Relaxed structures: Cmce BaSiN2(010) on Fd-3m Si(110)

1 cell of BaSiN2(010) on 2 of Si(110), with [100] along [001]; the film is strained by +1.4% and −3.0% in the plane and +0.7% along its normal. The learned potential PET-MAD placed the film on the substrate, for up to three pairs of terminations. DFT then relaxed up to 6 Å on each side of the interface, with the rest of the substrate held and the rest of the film rigid, and the same atoms of each slab alone.

The interface (16 Ba, 4 H, 32 N and 64 Si atoms), relaxed in r2SCAN+rVV10:
116
Lattice="0 5.431 0 -7.6806 0 0 0 0 60.48" pbc="T T F"
H -7.673 2.223 6.914
H -3.832 2.223 6.914
H -5.749 4.58 6.914
H -1.909 4.58 6.914
Si -5.753 0.02 8.13
Si -1.913 0.02 8.13
Si -7.672 1.355 8.13
Si -3.832 1.355 8.13
Si -7.675 2.723 10.03
Si -3.835 2.723 10.03
Si -5.754 4.077 10.029
Si -1.914 4.077 10.029
Si -5.758 0.004 11.944
Si -1.918 0.004 11.944
Si -7.677 1.359 11.942
Si -3.836 1.359 11.942
Si -3.84 2.716 13.857
Si 0 2.716 13.857
Si -5.76 4.073 13.857
Si -1.92 4.073 13.857
Si -5.76 0 15.777
Si -1.92 0 15.777
Si -3.84 1.358 15.777
Si 0 1.358 15.777
Si -3.84 2.716 17.697
Si 0 2.716 17.697
Si -5.76 4.073 17.697
Si -1.92 4.073 17.697
Si -5.76 0 19.618
Si -1.92 0 19.618
Si -3.84 1.358 19.618
Si 0 1.358 19.618
Si -3.84 2.716 21.538
Si 0 2.716 21.538
Si -5.76 4.073 21.538
Si -1.92 4.073 21.538
Si -5.76 0 23.458
Si -1.92 0 23.458
Si -3.84 1.358 23.458
Si 0 1.358 23.458
Si -3.839 2.716 25.388
Si -0.006 2.709 25.386
Si -5.766 4.081 25.399
Si -1.911 4.078 25.387
Si -5.811 0.069 27.321
Si -3.794 1.287 27.295
Si -0.022 1.441 27.366
Si -1.897 5.356 27.364
Si -3.695 3.047 28.8
Si -5.882 3.771 28.879
Si -0.104 2.564 29.442
Si -1.804 4.242 29.447
Ba -0.564 0.67 32.38
Ba -3.686 3.414 32.437
N -3.386 0.678 33.343
N -0.878 3.38 33.348
N -5.975 4.756 33.443
N -5.96 2.044 33.465
Si -5.064 0.679 33.897
Si -6.88 3.394 33.895
Si -2.944 0.674 35.045
Si -1.317 3.387 35.048
N -4.624 0.668 35.631
N -7.317 3.398 35.631
N -2.131 2.03 35.677
N -2.135 4.744 35.67
Ba -7.337 0.677 36.305
Ba -4.606 3.384 36.316
Ba -3.53 0.664 38.273
Ba -0.726 3.397 38.272
N -0.824 0.669 39.021
N -5.969 2.032 39.025
N -3.433 3.389 39.023
N -5.968 4.748 39.022
Si -6.818 0.674 39.596
Si -5.12 3.39 39.598
Si -1.28 0.673 40.734
Si -2.977 3.39 40.734
N -7.274 0.674 41.308
N -2.129 2.032 41.308
N -4.662 3.389 41.31
N -2.128 4.747 41.309
Ba -4.567 0.688 42.058
Ba -7.371 3.381 42.058
Ba -0.726 0.681 43.997
Ba -3.53 3.38 43.998
N -3.433 0.674 44.748
N -5.968 2.032 44.747
N -0.824 3.385 44.746
N -5.969 4.748 44.751
Si -5.12 0.674 45.323
Si -6.818 3.389 45.322
Si -2.977 0.675 46.459
Si -1.28 3.389 46.46
N -4.662 0.674 47.035
N -2.128 2.031 47.035
N -7.274 3.39 47.033
N -2.129 4.747 47.034
Ba -7.371 0.665 47.784
Ba -4.567 3.403 47.784
Ba -3.514 0.679 49.719
Ba -0.736 3.39 49.717
N -5.96 2.033 50.435
N -5.971 4.747 50.431
N -0.8 0.679 50.471
N -3.448 3.396 50.472
Si -6.794 0.677 51.032
Si -5.134 3.393 51.033
Si -1.237 0.678 52.191
Si -3.012 3.395 52.191
N -2.126 2.035 52.701
N -2.124 4.752 52.705
N -7.226 0.676 52.753
N -4.703 3.394 52.755
Ba -4.371 0.678 53.532
Ba -7.552 3.394 53.524

The strained slab of Cmce BaSiN2(010) alone (16 Ba, 32 N and 16 Si atoms), relaxed in r2SCAN+rVV10:
64
Lattice="0 5.431 0 -7.6806 0 0 0 0 34.56" pbc="T T F"
Ba -0.544 0.666 6.876
Ba -3.679 3.38 6.877
N -3.38 0.664 7.555
N -5.951 2.023 7.621
N -0.843 3.382 7.555
N -5.953 4.739 7.619
Si -5.069 0.665 8.122
Si -6.835 3.381 8.122
Si -2.947 0.663 9.277
Si -1.277 3.38 9.277
N -4.628 0.664 9.844
N -7.276 3.381 9.844
N -2.11 2.021 9.86
N -2.114 4.736 9.864
Ba -7.344 0.666 10.597
Ba -4.561 3.376 10.598
Ba -3.515 0.655 12.527
Ba -0.711 3.387 12.525
N -0.809 0.66 13.275
N -5.955 2.023 13.279
N -3.418 3.38 13.276
N -5.954 4.738 13.275
Si -6.803 0.664 13.85
Si -5.105 3.38 13.852
Si -1.265 0.664 14.988
Si -2.962 3.381 14.987
N -7.259 0.664 15.562
N -2.114 2.022 15.562
N -4.648 3.38 15.563
N -2.113 4.737 15.563
Ba -4.553 0.678 16.312
Ba -7.356 3.371 16.312
Ba -0.711 0.671 18.251
Ba -3.515 3.37 18.252
N -3.418 0.664 19.002
N -5.954 2.023 19.001
N -0.809 3.375 19
N -5.955 4.738 19.005
Si -5.105 0.665 19.577
Si -6.803 3.38 19.576
Si -2.962 0.665 20.713
Si -1.265 3.379 20.713
N -4.648 0.664 21.289
N -2.113 2.022 21.289
N -7.259 3.38 21.287
N -2.114 4.738 21.288
Ba -7.356 0.656 22.038
Ba -4.553 3.393 22.037
Ba -3.499 0.67 23.973
Ba -0.721 3.381 23.971
N -0.786 0.67 24.725
N -5.946 2.023 24.689
N -3.434 3.386 24.726
N -5.956 4.737 24.685
Si -6.78 0.668 25.286
Si -5.12 3.384 25.287
Si -1.222 0.668 26.445
Si -2.997 3.386 26.445
N -7.211 0.667 27.007
N -2.111 2.026 26.955
N -4.688 3.385 27.009
N -2.11 4.742 26.959
Ba -4.356 0.668 27.786
Ba -7.537 3.385 27.778
